Relaxed point defects in TiTaSbO6 (Cc)

Each is one defect in a periodic cell, named by the atoms that it adds and removes. Nearby atoms may have rearranged, and its site needn't be the most stable one. Unless it was free, the lattice is the bulk crystal's, which may come from another functional.

O in place of one Sb atom (O49Sb7Ta8Ti8, charge +1), loosely relaxed in r2SCAN:
72
Lattice="-8.1445 -2.4236 -5.4913 -8.461 -2.4236 5.5355 -8.3028 7.2708 0.0221" pbc="T T T"
O -11.801 0.243 -4.629
Ta -13.559 1.123 -4.536
Sb -16.514 3.389 -4.145
Ti -10.993 -1.314 -3.693
O -12.873 2.673 -3.517
O -9.293 -0.455 -3.203
O -14.313 0.101 -3.156
O -17.652 2.017 -3.2
O -14.27 5.021 -3.102
O -10.574 -2.607 -2.32
O -15.382 2.781 -2.258
O -7.132 0.366 -2.183
O -10.545 2.281 -2.247
O -11.891 -0.252 -1.855
O -20.215 2.137 -1.87
O -11.893 4.576 -1.879
Ta -13.529 -1.129 -1.774
Ta -5.229 1.235 -1.815
Ta -13.627 3.699 -1.802
Sb -8.3 -1.066 -1.353
Sb -8.29 3.839 -1.401
Sb -16.561 1.43 -1.33
Ti -11.14 1.35 -0.881
Ti -19.391 3.689 -0.878
Ti -11.056 6.126 -0.949
O -13.004 -2.73 -0.787
O -4.662 -0.313 -0.787
O -12.928 2.159 -0.725
O -17.362 -1.658 -0.527
O -9.413 0.397 -0.549
O -9.416 5.205 -0.457
O -14.386 -0.149 -0.434
O -6.019 2.242 -0.428
O -17.716 2.826 -0.441
O -14.382 4.644 -0.364
O -22.671 2.194 -0.303
O -10.618 -2.277 0.4
O -2.327 0.153 0.419
O -7.241 -0.408 0.477
O -18.87 0.111 0.527
O -15.497 2.036 0.506
O -7.169 4.437 0.479
O -10.463 2.452 0.592
O -15.338 -2.704 0.754
Ta -5.4 -1.278 0.938
O -12.055 0.213 0.855
O -20.243 2.654 0.893
O -12.003 5.056 0.9
Ta -13.728 -3.684 0.956
Ta -13.71 1.142 0.984
Sb -8.561 0.972 1.212
Sb -16.698 3.406 1.402
Sb -16.519 -1.46 1.614
Ti -11.148 -1.326 1.837
Ti -19.5 1.164 1.859
Ti -11.174 3.579 1.902
O -13.002 -2.181 2.037
O -4.791 0.276 1.972
O -13.052 2.666 2.009
O -9.667 -0.321 2.058
O -14.545 0.041 2.307
O -17.795 1.997 2.337
O -14.453 5.052 2.401
O -10.66 -2.643 3.183
O -7.635 0.699 3.349
O -10.717 2.284 3.26
O -15.551 2.764 3.254
O -12.042 -0.244 3.654
Ta -13.826 3.725 3.719
O -8.467 -0.053 4.146
Ti -11.336 1.367 4.633
O -13.096 2.141 4.753

O in place of one Sb atom (O49Sb7Ta8Ti8, charge +3), loosely relaxed in r2SCAN:
72
Lattice="-8.1445 -2.4236 -5.4913 -8.461 -2.4236 5.5355 -8.3028 7.2708 0.0221" pbc="T T T"
O -11.772 0.282 -4.704
Ta -13.516 1.224 -4.584
Sb -16.525 3.467 -4.161
Ti -11.132 -1.371 -3.715
Sb -8.932 1.352 -3.66
O -12.769 2.77 -3.576
O -17.639 2.107 -3.158
O -9.525 -0.416 -3.14
O -14.1 0.434 -3.059
O -14.178 5.085 -3.125
O -10.568 -2.636 -2.394
O -10.285 2.086 -2.304
O -15.345 2.833 -2.299
O -7.349 0.607 -2.247
Ta -13.89 -1.185 -1.913
O -11.992 -0.353 -1.927
Ta -5.424 1.255 -1.859
O -20.131 2.128 -1.906
O -11.778 4.472 -1.926
Ta -13.618 3.677 -1.841
Sb -8.254 -1.046 -1.455
Sb -16.545 1.478 -1.362
Sb -8.19 3.901 -1.339
Ti -11.262 0.974 -0.973
O -13.182 -2.72 -0.863
O -4.733 -0.311 -0.891
Ti -19.353 3.71 -0.942
Ti -11.062 6.13 -0.924
O -12.801 2.159 -0.801
O -9.525 0.183 -0.485
O -9.395 5.252 -0.456
O -16.318 -2.681 -0.413
O -14.374 -0.173 -0.409
O -6.026 2.267 -0.386
O -17.706 2.863 -0.448
O -14.346 4.636 -0.406
O -22.615 2.176 -0.342
O -17.42 -1.931 -0.119
O -10.736 -2.251 0.363
O -7.27 -0.37 0.385
O -2.364 0.188 0.35
O -15.422 2.126 0.465
O -7.131 4.533 0.453
O -18.694 -0.017 0.706
O -15.73 -2.957 0.796
O -11.969 0.295 0.767
O -11.958 5.071 0.838
Ta -13.65 -3.69 0.872
Ta -5.319 -1.308 0.856
Ta -13.715 1.179 0.946
O -9.844 2.284 0.904
O -20.241 2.684 0.867
Sb -8.673 0.719 1.286
Sb -16.654 3.442 1.417
Ti -11.233 -1.373 1.85
O -13.173 -2.1 1.925
O -4.831 0.317 1.888
Ti -19.504 1.286 1.948
O -12.907 2.683 1.961
Ti -11.019 3.44 2.008
O -9.721 -0.439 2.321
O -17.744 1.995 2.303
O -14.4 5.062 2.345
O -14.452 0.257 2.379
O -7.486 0.937 2.812
O -10.8 -2.728 3.1
O -15.496 2.815 3.215
O -10.602 2.289 3.398
O -12.122 -0.271 3.612
Ta -13.768 3.758 3.644
Ti -11.384 1.174 4.596
O -12.977 2.164 4.707

O in place of one Sb atom (O49Sb7Ta8Ti8, charge -1), loosely relaxed in r2SCAN:
72
Lattice="-8.1445 -2.4236 -5.4913 -8.461 -2.4236 5.5355 -8.3028 7.2708 0.0221" pbc="T T T"
O -11.801 0.292 -4.636
Ta -13.524 1.184 -4.523
Sb -16.512 3.424 -4.133
Ti -11.014 -1.258 -3.664
O -12.858 2.75 -3.548
O -9.311 -0.423 -3.234
O -17.63 2.035 -3.202
O -14.211 0.301 -3.059
O -14.234 5.053 -3.074
O -10.522 -2.584 -2.283
O -10.51 2.229 -2.324
O -15.397 2.834 -2.255
O -7.16 0.456 -2.24
O -11.879 -0.262 -1.897
Ta -13.65 -1.206 -1.772
Ta -5.319 1.27 -1.785
O -20.204 2.183 -1.824
Ta -13.592 3.686 -1.766
O -11.866 4.545 -1.836
Sb -8.331 -0.965 -1.356
Sb -16.574 1.467 -1.363
Sb -8.285 3.873 -1.381
Ti -11.083 1.254 -0.945
Ti -19.385 3.719 -0.873
Ti -11.084 6.142 -0.894
O -12.923 -2.727 -0.751
O -4.687 -0.31 -0.813
O -12.966 2.096 -0.783
O -17.732 -2.013 -0.677
O -9.407 5.255 -0.456
O -9.459 0.359 -0.409
O -17.707 2.835 -0.429
O -14.357 -0.213 -0.335
O -22.629 2.171 -0.294
O -6.049 2.205 -0.33
O -14.329 4.628 -0.328
O -18.906 0.166 0.445
O -2.348 0.179 0.431
O -10.637 2.626 0.414
O -10.579 -2.213 0.477
O -7.187 -0.397 0.49
O -15.475 2.042 0.503
O -7.169 4.473 0.486
O -15.379 -2.782 0.64
Ta -13.744 -3.701 0.948
O -11.974 0.253 0.922
O -20.229 2.694 0.937
O -11.969 5.129 0.895
Ta -5.378 -1.245 0.959
Ta -13.675 1.153 0.969
Sb -16.574 -1.49 1.423
Sb -16.658 3.401 1.417
Sb -8.217 0.978 1.54
Ti -11.16 3.561 1.81
Ti -11.247 -1.357 1.881
O -4.694 0.305 1.939
Ti -19.473 1.158 1.85
O -13.032 -2.122 1.999
O -13.047 2.725 1.968
O -17.771 1.992 2.323
O -14.46 0.19 2.398
O -14.424 5.049 2.394
O -9.577 -0.316 2.537
O -7.101 0.463 3.088
O -10.743 -2.694 3.16
O -10.73 2.28 3.173
O -15.561 2.816 3.259
O -12.089 -0.261 3.667
Ta -13.78 3.719 3.706
O -9.257 -0.669 3.938
Ti -11.318 1.356 4.578
O -13.143 2.126 4.704

O in place of one Sb atom (O49Sb7Ta8Ti8, charge -3), loosely relaxed in r2SCAN:
72
Lattice="-8.1445 -2.4236 -5.4913 -8.461 -2.4236 5.5355 -8.3028 7.2708 0.0221" pbc="T T T"
O -11.79 0.261 -4.605
Ta -13.501 1.158 -4.568
Sb -16.516 3.39 -4.126
Ti -11.051 -1.317 -3.59
O -12.89 2.76 -3.565
O -9.345 -0.46 -3.212
O -17.647 2.006 -3.204
O -14.155 0.329 -3.056
O -14.258 5.015 -3.109
O -10.556 -2.619 -2.265
O -10.61 2.214 -2.331
O -15.431 2.818 -2.26
O -7.093 0.379 -2.129
O -11.931 -0.337 -1.874
O -15.12 -2.703 -1.85
Ta -13.789 -1.239 -1.821
Ta -5.339 1.213 -1.827
O -20.209 2.148 -1.821
Ta -13.609 3.683 -1.814
O -11.899 4.563 -1.823
Sb -8.292 -1.023 -1.423
Sb -16.625 1.453 -1.37
Sb -8.301 3.847 -1.386
Ti -11.19 1.2 -0.994
Ti -11.096 6.146 -0.867
O -4.668 -0.322 -0.782
O -13.009 2.086 -0.8
Ti -19.418 3.742 -0.784
O -12.899 -2.706 -0.69
O -9.473 0.35 -0.584
O -17.792 -1.998 -0.372
O -17.72 2.82 -0.414
O -14.382 4.635 -0.387
O -9.428 5.213 -0.437
O -14.396 -0.255 -0.328
O -22.63 2.2 -0.314
O -6.012 2.199 -0.348
O -18.962 0.229 0.449
O -10.657 2.535 0.444
O -10.554 -2.275 0.502
O -7.243 -0.431 0.523
O -2.379 0.126 0.498
O -15.483 2.035 0.521
O -7.18 4.454 0.479
O -15.438 -2.776 0.779
Ta -13.781 -3.616 0.948
Ta -5.443 -1.288 0.942
O -12.025 0.218 0.858
O -20.256 2.708 0.942
O -12.017 5.079 0.906
Ta -13.704 1.108 0.967
Sb -16.814 -1.48 1.249
Sb -8.518 1.033 1.188
Sb -16.66 3.395 1.434
Ti -19.512 1.176 1.831
Ti -11.196 3.498 1.846
Ti -11.097 -1.271 1.934
O -13.033 -2.143 2.037
O -4.804 0.278 1.96
O -13.026 2.659 1.984
O -9.622 -0.273 2.098
O -17.794 2 2.348
O -14.413 4.9 2.324
O -14.448 0.197 2.432
O -7.568 0.948 3.113
O -10.687 -2.643 3.242
O -10.66 2.257 3.199
O -15.573 2.781 3.28
O -12.048 -0.294 3.645
Ta -13.752 3.672 3.755
Ti -11.179 1.201 4.596
O -13.121 2.104 4.722

O in place of one Sb atom (O49Sb7Ta8Ti8, charge -5), loosely relaxed in r2SCAN:
72
Lattice="-8.1445 -2.4236 -5.4913 -8.461 -2.4236 5.5355 -8.3028 7.2708 0.0221" pbc="T T T"
O -11.808 0.309 -4.636
Ta -13.548 1.255 -4.608
Sb -16.755 3.538 -4.375
Ti -11.041 -1.195 -3.64
O -12.854 2.802 -3.568
O -9.311 -0.378 -3.269
O -14.186 0.343 -3.12
O -14.227 5.078 -3.126
O -17.599 2.105 -2.99
O -10.537 -2.522 -2.279
O -10.541 2.305 -2.327
O -7.058 0.418 -2.19
O -15.305 2.812 -2.13
O -11.887 -0.245 -1.947
O -20.139 2.226 -1.855
Ta -13.712 -1.149 -1.815
Ta -5.308 1.263 -1.85
Ta -13.62 3.711 -1.814
O -11.845 4.616 -1.827
Sb -8.276 -0.944 -1.433
Sb -8.321 4.151 -1.353
Sb -16.579 1.509 -1.341
Ti -11.081 1.266 -0.969
Ti -10.954 6.098 -0.877
O -12.956 -2.669 -0.798
O -4.615 -0.232 -0.786
O -12.929 2.162 -0.8
Ti -19.362 3.787 -0.837
O -9.427 0.391 -0.573
O -17.799 -1.936 -0.409
O -14.379 -0.138 -0.383
O -22.575 2.214 -0.359
O -6.01 2.283 -0.399
O -17.666 2.915 -0.393
O -14.34 4.716 -0.392
O -9.932 4.658 0.237
O -10.601 -2.208 0.44
O -18.941 0.296 0.45
O -7.225 -0.383 0.466
O -2.297 0.107 0.528
O -15.431 2.119 0.521
O -10.634 2.363 0.518
O -7.164 4.578 0.486
O -15.433 -2.77 0.602
O -12.03 0.219 0.831
Ta -13.76 -3.618 0.913
Ta -5.413 -1.179 0.923
O -20.25 2.765 0.907
O -12.092 5.135 0.932
Ta -13.646 1.212 0.97
Sb -16.745 -1.431 1.17
Sb -16.586 3.488 1.424
Sb -8.374 0.974 1.471
Ti -11.015 3.65 1.711
Ti -19.472 1.231 1.845
Ti -11.122 -1.255 1.914
O -4.726 0.364 1.924
O -12.93 2.76 1.932
O -13.086 -2.091 1.968
O -9.572 -0.357 2.173
O -17.776 2.122 2.283
O -14.396 0.24 2.379
O -14.402 5.104 2.384
O -7.177 0.528 3.077
O -15.359 2.763 3.091
O -10.846 -2.612 3.156
O -10.627 2.316 3.179
O -12.045 -0.22 3.605
Ta -13.686 3.743 3.672
Ti -11.179 1.308 4.543
O -17.269 3.68 4.492
O -13.087 2.178 4.707

O in place of one Sb atom (O49Sb7Ta8Ti8, charge +2, atomic moments summing to 0.9 μB), loosely relaxed in r2SCAN:
72
Lattice="-8.1445 -2.4236 -5.4913 -8.461 -2.4236 5.5355 -8.3028 7.2708 0.0221" pbc="T T T"
O -11.799 0.269 -4.704
Ta -13.533 1.207 -4.601
Sb -16.532 3.456 -4.151
Ti -11.061 -1.32 -3.7
O -12.827 2.782 -3.589
O -9.483 -0.324 -3.171
O -14.226 5.073 -3.163
O -14.112 0.429 -3.059
O -17.652 2.12 -3.131
O -10.548 -2.607 -2.373
O -10.416 2.153 -2.311
O -15.364 2.835 -2.279
O -7.122 0.383 -2.176
Ta -13.852 -1.183 -1.919
O -11.968 -0.33 -1.935
O -20.146 2.129 -1.89
O -11.832 4.52 -1.929
Ta -5.424 1.21 -1.848
Ta -13.62 3.694 -1.838
Sb -8.26 -1.065 -1.459
Sb -16.549 1.485 -1.341
Sb -8.224 3.888 -1.338
Ti -11.237 1.023 -1.003
O -13.137 -2.722 -0.869
Ti -19.362 3.731 -0.932
Ti -11.066 6.148 -0.92
O -4.651 -0.31 -0.841
O -12.816 2.173 -0.795
O -9.467 0.27 -0.522
O -16.549 -2.893 -0.417
O -14.346 -0.18 -0.404
O -22.644 2.189 -0.361
O -6.045 2.235 -0.375
O -17.72 2.855 -0.432
O -14.346 4.669 -0.415
O -9.413 5.232 -0.44
O -17.522 -1.951 -0.235
O -10.719 -2.239 0.369
O -7.264 -0.414 0.432
O -2.315 0.181 0.388
O -15.429 2.108 0.487
O -7.159 4.509 0.457
O -15.709 -2.81 0.639
O -18.801 0.001 0.663
O -11.945 0.312 0.772
Ta -13.648 -3.701 0.868
Ta -5.306 -1.299 0.881
O -9.804 2.307 0.927
O -20.265 2.695 0.861
O -11.952 5.052 0.866
Ta -13.692 1.166 0.95
Sb -8.635 0.732 1.286
Sb -16.668 3.433 1.431
Sb -17.33 -0.913 1.824
O -13.141 -2.12 1.922
Ti -11.217 -1.356 1.863
O -4.799 0.314 1.904
Ti -19.529 1.232 1.935
O -12.916 2.689 1.962
Ti -11.027 3.451 2.017
O -9.692 -0.436 2.291
O -17.789 2.002 2.312
O -14.399 5.037 2.342
O -14.378 0.24 2.406
O -7.459 0.903 2.845
O -10.759 -2.712 3.115
O -15.522 2.801 3.222
O -10.631 2.287 3.39
O -12.059 -0.291 3.616
Ta -13.772 3.736 3.652
Ti -11.392 1.147 4.589
O -13.031 2.136 4.689

O in place of one Sb atom (O49Sb7Ta8Ti8, charge -2, atomic moments summing to 0.9 μB), loosely relaxed in r2SCAN:
72
Lattice="-8.1445 -2.4236 -5.4913 -8.461 -2.4236 5.5355 -8.3028 7.2708 0.0221" pbc="T T T"
O -11.741 0.28 -4.666
Ta -13.481 1.158 -4.577
Sb -16.5 3.397 -4.143
Ti -10.983 -1.288 -3.605
O -12.875 2.74 -3.56
O -9.279 -0.447 -3.227
O -17.637 2.014 -3.216
O -14.185 0.262 -3.118
O -14.258 5.028 -3.108
O -10.529 -2.608 -2.276
O -10.545 2.243 -2.337
O -15.408 2.818 -2.262
O -7.112 0.369 -2.162
O -11.878 -0.282 -1.931
Ta -13.701 -1.225 -1.816
Ta -5.248 1.232 -1.825
O -20.196 2.143 -1.834
Ta -13.591 3.684 -1.798
O -11.884 4.566 -1.846
Sb -16.582 1.461 -1.364
Sb -8.282 3.849 -1.388
Sb -8.328 -1.035 -1.303
Ti -11.097 1.227 -0.981
Ti -11.066 6.145 -0.885
O -12.96 -2.729 -0.771
O -4.649 -0.313 -0.797
O -12.989 2.096 -0.799
Ti -19.401 3.713 -0.832
O -17.395 -1.489 -0.496
O -9.442 0.389 -0.54
O -9.399 5.223 -0.456
O -14.399 -0.196 -0.399
O -5.994 2.218 -0.394
O -17.711 2.826 -0.432
O -14.34 4.626 -0.361
O -22.647 2.194 -0.319
O -10.585 -2.269 0.442
O -18.986 0.265 0.436
O -10.66 2.59 0.417
O -7.19 -0.429 0.472
O -2.341 0.12 0.483
O -15.49 2.03 0.5
O -7.148 4.457 0.465
O -15.392 -2.692 0.722
O -12.006 0.221 0.842
Ta -13.76 -3.655 0.947
Ta -13.676 1.121 0.933
O -20.252 2.722 0.92
O -11.983 5.089 0.889
Ta -5.385 -1.273 0.955
Sb -16.65 3.399 1.422
Sb -8.313 0.942 1.498
Sb -16.506 -1.397 1.66
Ti -19.497 1.186 1.842
Ti -11.173 3.526 1.813
Ti -11.098 -1.286 1.878
O -4.707 0.284 1.932
O -13.019 -2.169 2.017
O -13.049 2.674 1.97
O -9.561 -0.394 2.136
O -14.499 0.094 2.323
O -17.78 2.017 2.338
O -14.407 5.011 2.385
O -7.156 0.432 3.08
O -10.696 -2.63 3.224
O -10.705 2.222 3.167
O -15.55 2.783 3.253
O -12.098 -0.234 3.559
Ta -13.757 3.691 3.736
Ti -11.194 1.279 4.598
O -9.811 -0.251 4.673
O -13.088 2.111 4.697

Ti in place of one O atom (O47Sb8Ta8Ti9, charge +2), loosely relaxed in r2SCAN:
72
Lattice="-8.1445 -2.4236 -5.4913 -8.461 -2.4236 5.5355 -8.3028 7.2708 0.0221" pbc="T T T"
O -11.806 0.265 -4.656
Ta -13.541 1.114 -4.559
Sb -16.45 3.424 -4.081
Ti -11.028 -1.22 -3.591
O -12.905 2.655 -3.531
O -9.341 -0.336 -3.187
O -14.31 0.135 -3.169
O -17.636 2.038 -3.219
O -14.313 5.012 -3.142
O -7.054 0.372 -2.295
O -10.455 2.225 -2.322
O -15.377 2.775 -2.279
O -10.521 -2.497 -2.188
O -11.889 4.642 -1.979
O -11.923 -0.227 -1.923
O -20.182 2.18 -1.852
Ta -13.625 -1.172 -1.792
Ta -5.314 1.2 -1.802
Ta -13.63 3.684 -1.797
Sb -8.297 -0.975 -1.435
Sb -16.642 1.407 -1.426
Sb -8.229 3.937 -1.372
Ti -11.076 1.29 -0.916
Ti -19.4 3.693 -0.879
O -12.934 2.159 -0.791
O -12.925 -2.679 -0.723
O -4.639 -0.28 -0.73
O -17.671 2.853 -0.491
O -9.359 5.333 -0.494
Ti -11.093 6.117 -0.524
O -17.71 -2.011 -0.437
O -14.365 -0.192 -0.392
O -9.439 0.348 -0.435
O -22.729 2.227 -0.392
O -6.05 2.227 -0.434
O -14.347 4.631 -0.348
O -18.81 0.166 0.43
O -10.591 2.6 0.427
O -7.175 4.451 0.438
O -15.521 -2.784 0.491
O -7.166 -0.371 0.485
O -2.224 0.268 0.494
O -15.478 1.979 0.463
O -10.569 -2.519 0.791
O -11.987 0.25 0.768
O -20.413 2.579 0.835
Ta -13.821 -3.695 0.91
Ta -13.724 1.181 0.933
O -12.004 5.072 0.882
Ta -5.444 -1.242 0.97
Sb -16.512 3.485 1.245
Sb -16.731 -1.38 1.351
Sb -8.357 0.981 1.381
Ti -11.157 3.516 1.844
Ti -11.214 -1.034 1.902
Ti -19.537 1.002 1.901
O -4.699 0.266 1.983
O -13.03 2.703 1.968
O -12.893 -2.311 2.057
O -9.475 -0.425 2.32
O -14.318 0.117 2.346
O -17.897 2.335 2.261
Ti -19.47 3.56 2.286
O -14.434 5.039 2.413
O -7.244 0.343 3.235
O -10.672 2.234 3.182
O -15.504 2.791 3.185
O -11.977 -0.34 3.598
Ta -13.747 3.67 3.714
Sb -8.456 -1.001 4.15
Ti -11.23 1.325 4.636
O -13.099 2.125 4.734

Ti in place of one O atom (O47Sb8Ta8Ti9, charge +4, atomic moments summing to 1.6 μB), loosely relaxed in r2SCAN:
72
Lattice="-8.1445 -2.4236 -5.4913 -8.461 -2.4236 5.5355 -8.3028 7.2708 0.0221" pbc="T T T"
O -11.806 0.245 -4.665
Ta -13.544 1.107 -4.566
Sb -16.443 3.426 -4.073
Ti -11.035 -1.217 -3.586
O -12.86 2.664 -3.546
O -9.342 -0.336 -3.203
O -14.299 0.15 -3.158
O -17.638 2.035 -3.215
O -14.299 5.019 -3.145
O -10.422 2.236 -2.355
O -7.04 0.354 -2.298
O -15.368 2.786 -2.277
O -10.521 -2.485 -2.169
O -11.887 4.671 -1.951
O -11.915 -0.212 -1.922
Ta -13.621 -1.164 -1.791
Ta -5.332 1.167 -1.806
O -20.176 2.169 -1.834
Ta -13.636 3.698 -1.787
Sb -8.326 -0.98 -1.457
Sb -16.642 1.419 -1.429
Sb -8.23 3.932 -1.354
Ti -11.076 1.309 -0.934
Ti -19.418 3.671 -0.899
O -12.929 2.17 -0.795
O -12.915 -2.676 -0.706
O -4.609 -0.295 -0.713
O -17.681 2.866 -0.485
O -9.383 5.34 -0.506
O -17.714 -2.018 -0.442
O -14.346 -0.183 -0.38
O -9.446 0.365 -0.448
O -22.683 2.206 -0.364
O -6.035 2.215 -0.433
Ti -11.139 6.043 -0.41
O -14.338 4.641 -0.339
O -18.81 0.118 0.422
O -10.58 2.619 0.407
O -7.177 4.448 0.435
O -15.51 -2.775 0.473
O -7.178 -0.355 0.489
O -2.235 0.223 0.516
O -15.497 1.989 0.478
O -11.958 0.308 0.748
Ta -13.849 -3.701 0.889
O -10.559 -2.497 0.864
Ta -13.764 1.208 0.924
O -20.358 2.609 0.896
O -12.012 5.071 0.933
Ta -5.499 -1.212 0.99
Sb -16.558 3.497 1.233
Sb -16.749 -1.371 1.326
Sb -8.374 1.018 1.356
Ti -11.233 -0.965 1.815
Ti -19.511 0.911 1.837
Ti -11.144 3.493 1.855
O -4.701 0.268 1.994
O -13.023 2.714 1.965
O -12.853 -2.337 2.083
O -9.501 -0.386 2.3
O -14.256 0.111 2.349
O -17.971 2.353 2.25
Ti -19.494 3.6 2.341
O -14.43 5.043 2.435
O -7.243 0.361 3.226
O -10.678 2.196 3.17
O -15.518 2.794 3.194
O -11.926 -0.4 3.576
Ta -13.752 3.64 3.699
Sb -8.449 -0.972 4.11
Ti -11.261 1.237 4.571
O -13.081 2.098 4.714

Ti in place of one O atom (O47Sb8Ta8Ti9, charge +6), loosely relaxed in r2SCAN:
72
Lattice="-8.1445 -2.4236 -5.4913 -8.461 -2.4236 5.5355 -8.3028 7.2708 0.0221" pbc="T T T"
O -11.803 0.258 -4.672
Ta -13.542 1.138 -4.564
Sb -16.501 3.452 -4.115
Ti -11.035 -1.224 -3.629
O -12.805 2.692 -3.529
O -9.343 -0.338 -3.233
O -17.642 2.048 -3.208
O -14.225 5.035 -3.169
O -14.262 0.191 -3.133
O -7.025 0.324 -2.28
O -10.348 2.217 -2.342
O -10.497 -2.487 -2.211
O -15.366 2.823 -2.239
O -11.892 -0.213 -1.924
O -20.176 2.135 -1.889
O -11.831 4.819 -1.915
Ta -13.614 -1.156 -1.811
Ta -5.369 1.143 -1.788
Ta -13.68 3.695 -1.807
Sb -8.37 -0.994 -1.496
Sb -16.651 1.43 -1.43
Sb -8.255 3.906 -1.296
Ti -19.453 3.6 -1.04
Ti -11.097 1.292 -0.936
O -12.919 2.192 -0.796
O -12.864 -2.684 -0.682
O -4.587 -0.298 -0.674
O -17.715 -2.032 -0.451
O -9.453 0.365 -0.454
O -17.714 2.888 -0.485
O -9.411 5.337 -0.469
O -14.329 -0.194 -0.374
O -22.645 2.194 -0.365
O -6.028 2.223 -0.421
O -14.291 4.667 -0.338
Ti -11.228 5.946 -0.314
O -18.72 0.069 0.433
O -10.555 2.603 0.417
O -15.53 -2.757 0.454
O -7.212 -0.344 0.497
O -2.246 0.18 0.494
O -15.532 1.976 0.496
O -7.181 4.46 0.451
O -11.947 0.338 0.728
Ta -13.932 -3.68 0.813
O -20.294 2.583 0.835
Ta -13.807 1.207 0.904
Ta -5.581 -1.179 1.007
O -12.001 5.08 1.013
O -10.442 -2.454 1.163
Sb -16.622 3.503 1.222
Sb -16.795 -1.34 1.29
Sb -8.399 1.092 1.281
Ti -19.432 0.816 1.849
Ti -11.257 -0.854 1.851
Ti -11.127 3.442 1.885
O -4.699 0.267 1.999
O -13.025 2.702 1.962
O -12.775 -2.392 2.126
O -18.044 2.363 2.245
Ti -19.623 3.526 2.189
O -9.527 -0.251 2.301
O -14.186 0.083 2.35
O -14.445 5.032 2.447
O -7.214 0.376 3.21
O -10.664 2.184 3.189
O -15.536 2.756 3.232
O -11.887 -0.438 3.6
Ta -13.8 3.578 3.65
Sb -8.465 -0.936 4.023
Ti -11.267 1.208 4.578
O -13.054 2.105 4.722

Ti in place of one O atom (O47Sb8Ta8Ti9, charge -2), loosely relaxed in r2SCAN:
72
Lattice="-8.1445 -2.4236 -5.4913 -8.461 -2.4236 5.5355 -8.3028 7.2708 0.0221" pbc="T T T"
O -11.794 0.286 -4.661
Ta -13.511 1.16 -4.555
Sb -16.437 3.4 -4.093
O -12.877 2.709 -3.55
Ti -11.018 -1.203 -3.525
O -17.618 2.033 -3.257
O -9.291 -0.345 -3.198
O -14.289 5.012 -3.169
O -14.25 0.239 -3.131
O -10.502 2.227 -2.333
O -15.372 2.821 -2.264
O -7.03 0.357 -2.161
O -10.497 -2.443 -2.138
O -11.877 4.698 -2.004
O -11.943 -0.213 -1.923
O -20.186 2.179 -1.889
Ta -13.685 -1.215 -1.79
Ta -5.346 1.221 -1.821
Ta -13.595 3.715 -1.824
Sb -8.319 -0.982 -1.418
Sb -8.299 3.88 -1.448
Sb -16.57 1.468 -1.299
Ti -11.079 1.257 -0.928
O -12.954 2.187 -0.798
Ti -19.349 3.699 -0.835
O -12.948 -2.699 -0.74
O -4.601 -0.238 -0.708
O -17.761 2.811 -0.56
Ti -11.1 6.14 -0.562
O -9.465 0.337 -0.48
O -9.349 5.295 -0.508
O -17.78 -2.02 -0.401
O -14.361 -0.218 -0.366
O -22.652 2.18 -0.378
O -6.014 2.219 -0.397
O -14.292 4.714 -0.412
O -18.845 0.218 0.402
O -15.457 1.973 0.427
O -10.592 2.628 0.389
O -7.157 4.447 0.432
O -7.185 -0.413 0.538
O -15.405 -2.702 0.646
O -10.618 -2.42 0.687
O -2.275 0.144 0.678
O -12.005 0.293 0.736
O -20.314 2.626 0.825
Ta -13.829 -3.677 0.865
Ta -13.778 1.219 0.909
O -11.996 5.071 0.887
Ta -5.406 -1.231 0.962
Sb -16.773 -1.416 1.206
Sb -8.256 0.973 1.537
Sb -16.503 3.835 1.628
Ti -11.109 3.497 1.848
Ti -11.24 -1.008 1.87
Ti -19.462 1.079 1.862
O -4.709 0.272 1.993
O -13.009 2.696 1.967
O -12.873 -2.313 2.092
O -9.517 -0.392 2.285
O -17.866 2.18 2.347
Ti -19.401 3.68 2.313
O -14.429 4.962 2.342
O -14.341 0.135 2.356
O -7.18 0.435 3.139
O -10.649 2.217 3.155
O -15.509 2.774 3.191
O -12.001 -0.293 3.588
Ta -13.678 3.656 3.714
Sb -9.134 -1.896 3.788
Ti -11.177 1.259 4.627
O -13.101 2.119 4.716

Ti in place of one O atom (O47Sb8Ta8Ti9, charge -4), relaxed in r2SCAN:
72
Lattice="-8.1445 -2.4236 -5.4913 -8.461 -2.4236 5.5355 -8.3028 7.2708 0.0221" pbc="T T T"
O -11.758 0.284 -4.637
Ta -13.495 1.174 -4.58
Sb -16.508 3.317 -4.155
Ti -11 -1.228 -3.547
O -12.908 2.73 -3.538
O -9.246 -0.387 -3.244
O -17.618 1.992 -3.163
O -14.171 0.269 -3.107
O -14.279 5.043 -3.15
O -10.59 2.12 -2.318
O -10.498 -2.49 -2.168
O -6.973 0.359 -2.21
O -15.384 2.845 -2.211
O -11.876 4.681 -1.996
O -11.926 -0.271 -1.882
O -20.213 2.157 -1.875
Ta -13.714 -1.204 -1.796
Ta -5.289 1.193 -1.827
Ta -13.606 3.709 -1.814
Sb -8.335 3.789 -1.51
Sb -8.247 -0.994 -1.448
Sb -16.57 1.494 -1.25
Ti -11.095 1.173 -0.867
Ti -19.432 3.628 -0.926
O -12.971 2.183 -0.787
O -12.945 -2.695 -0.747
O -4.544 -0.237 -0.728
O -9.384 0.379 -0.594
O -17.793 2.84 -0.552
Ti -11.024 6.07 -0.633
O -17.76 -2.014 -0.405
O -14.413 -0.196 -0.384
O -5.947 2.205 -0.398
O -14.264 4.735 -0.405
O -22.596 2.201 -0.331
O -9.453 4.889 -0.268
O -18.825 0.206 0.448
O -7.09 -0.327 0.457
O -15.475 2.045 0.452
O -10.64 2.504 0.486
O -7.109 4.418 0.525
O -15.337 -2.655 0.642
O -10.554 -2.336 0.624
O -2.293 0.109 0.665
O -12.076 0.273 0.731
Ta -13.795 -3.671 0.886
Ta -13.828 1.237 0.914
O -20.248 2.67 0.878
O -11.974 5.05 0.937
Ta -5.353 -1.229 0.966
Sb -16.766 -1.419 1.192
Sb -16.884 4.294 1.223
Sb -8.166 1.111 1.368
Ti -11.147 -0.907 1.903
Ti -19.491 0.981 1.922
Ti -11.13 3.498 1.883
O -9.617 -0.02 1.989
O -4.703 0.292 1.994
O -13.043 2.689 1.994
O -12.76 -2.323 2.102
Ti -19.251 3.676 2.328
O -14.343 0.126 2.351
O -14.389 5.032 2.374
O -17.985 1.958 2.504
O -7.201 0.517 3.051
O -10.663 2.27 3.227
O -15.529 2.753 3.394
O -12.003 -0.227 3.575
Ta -13.822 3.615 3.684
Sb -9.226 -2.078 3.816
Ti -11.17 1.271 4.646
O -13.074 2.152 4.747
